Relaxed surfaces of PrNi2Sb2 (P4/nmm)

Miller indices refer to the conventional cell with roughly a = 4.4 Å, c = 9.9 Å. A slab's termination, or an adsorbate's site, needn't be the most stable one. Unless it was free, the lattice is the bulk crystal's, which may come from another functional.

A (100) slab with O added as an adsorbate (Ni16OPr8Sb16), relaxed in RPBE with the first 20 atoms held:
41
Lattice="9.0548 0 0 0 10.1781 0 0 0 22.3511" pbc="T T F"
Sb 1.132 5.006 6.186
Sb 5.659 5.006 6.186
Sb 3.396 8.89 6.324
Sb 7.923 8.89 6.324
Ni 3.396 6.274 6.583
Ni 7.923 6.274 6.583
Pr 3.396 2.479 6.856
Pr 7.923 2.479 6.856
Ni 1.132 10.012 6.969
Ni 5.659 10.012 6.969
Ni 3.396 0.023 8.555
Ni 7.923 0.023 8.555
Pr 1.132 7.633 8.623
Pr 5.659 7.633 8.623
Ni 1.132 3.883 8.665
Ni 5.659 3.883 8.665
Sb 3.396 5.103 8.793
Sb 7.923 5.103 8.793
Sb 1.132 1.315 9.024
Sb 5.659 1.315 9.024
Sb 3.396 8.917 10.774
Sb 7.923 8.855 10.877
Sb 1.133 5.137 11.054
Sb 5.658 5.137 11.054
Ni 7.923 6.293 11.145
Pr 3.396 2.46 11.209
Pr 7.923 2.554 11.191
Ni 3.396 6.319 11.17
Ni 1.121 10.145 11.285
Ni 5.67 10.145 11.285
Ni 7.923 0.208 12.871
Ni 3.396 0.037 13.036
Ni 1.09 3.876 13.205
Ni 5.702 3.876 13.205
Pr 1.492 7.782 13.242
Pr 5.299 7.782 13.242
Sb 1.13 1.317 13.472
Sb 5.661 1.317 13.472
Sb 3.396 4.925 13.588
Sb 7.923 5.174 13.614
O 3.396 8.504 14.169

A (100) slab with CO added as an adsorbate (CNi16OPr8Sb16), relaxed in RPBE with the first 20 atoms held:
42
Lattice="9.0548 0 0 0 10.1781 0 0 0 22.3511" pbc="T T F"
Sb 1.132 5.006 6.186
Sb 5.659 5.006 6.186
Sb 3.396 8.89 6.324
Sb 7.923 8.89 6.324
Ni 3.396 6.274 6.583
Ni 7.923 6.274 6.583
Pr 3.396 2.479 6.856
Pr 7.923 2.479 6.856
Ni 1.132 10.012 6.969
Ni 5.659 10.012 6.969
Ni 3.396 0.023 8.555
Ni 7.923 0.023 8.555
Pr 1.132 7.633 8.623
Pr 5.659 7.633 8.623
Ni 1.132 3.883 8.665
Ni 5.659 3.883 8.665
Sb 3.396 5.103 8.793
Sb 7.923 5.103 8.793
Sb 1.132 1.315 9.024
Sb 5.659 1.315 9.024
Sb 3.393 8.889 10.827
Sb 7.921 8.878 10.849
Sb 1.132 5.093 11.038
Sb 5.657 5.091 11.039
Ni 7.922 6.304 11.15
Pr 7.922 2.568 11.18
Ni 3.395 6.301 11.156
Pr 3.394 2.474 11.25
Ni 1.149 10.173 11.316
Ni 5.636 10.172 11.315
Ni 7.921 0.218 12.862
Pr 1.197 7.674 13.018
Pr 5.59 7.674 13.018
Ni 1.115 3.938 13.241
Ni 5.671 3.937 13.244
Ni 3.392 10.09 13.189
Sb 1.114 1.363 13.488
Sb 5.673 1.362 13.488
Sb 3.393 5.125 13.623
Sb 7.92 5.199 13.645
C 3.383 9.175 14.685
O 3.371 8.761 15.79

A (100) slab with CO added as an adsorbate (CNi16OPr8Sb16), relaxed in RPBE with the first 20 atoms held:
42
Lattice="9.0548 0 0 0 10.1781 0 0 0 22.3511" pbc="T T F"
Sb 1.132 5.006 6.186
Sb 5.659 5.006 6.186
Sb 3.396 8.89 6.324
Sb 7.923 8.89 6.324
Ni 3.396 6.274 6.583
Ni 7.923 6.274 6.583
Pr 3.396 2.479 6.856
Pr 7.923 2.479 6.856
Ni 1.132 10.012 6.969
Ni 5.659 10.012 6.969
Ni 3.396 0.023 8.555
Ni 7.923 0.023 8.555
Pr 1.132 7.633 8.623
Pr 5.659 7.633 8.623
Ni 1.132 3.883 8.665
Ni 5.659 3.883 8.665
Sb 3.396 5.103 8.793
Sb 7.923 5.103 8.793
Sb 1.132 1.315 9.024
Sb 5.659 1.315 9.024
Sb 3.395 8.849 10.804
Sb 7.923 8.849 10.804
Sb 5.659 5.075 11.056
Ni 3.386 6.276 11.15
Ni 7.932 6.276 11.15
Pr 3.406 2.514 11.246
Pr 7.913 2.514 11.246
Sb 1.132 4.988 11.216
Ni 1.132 10.133 11.238
Ni 5.659 10.154 11.276
Ni 3.417 0.117 12.876
Ni 7.902 0.117 12.876
Pr 1.132 7.742 12.998
Pr 5.659 7.757 12.988
Ni 5.659 3.857 13.246
Sb 1.132 1.099 13.545
Sb 5.659 1.242 13.547
Ni 1.132 3.888 13.623
Sb 3.465 5.216 13.63
Sb 7.853 5.215 13.63
C 1.132 3.691 15.39
O 1.132 3.618 16.549
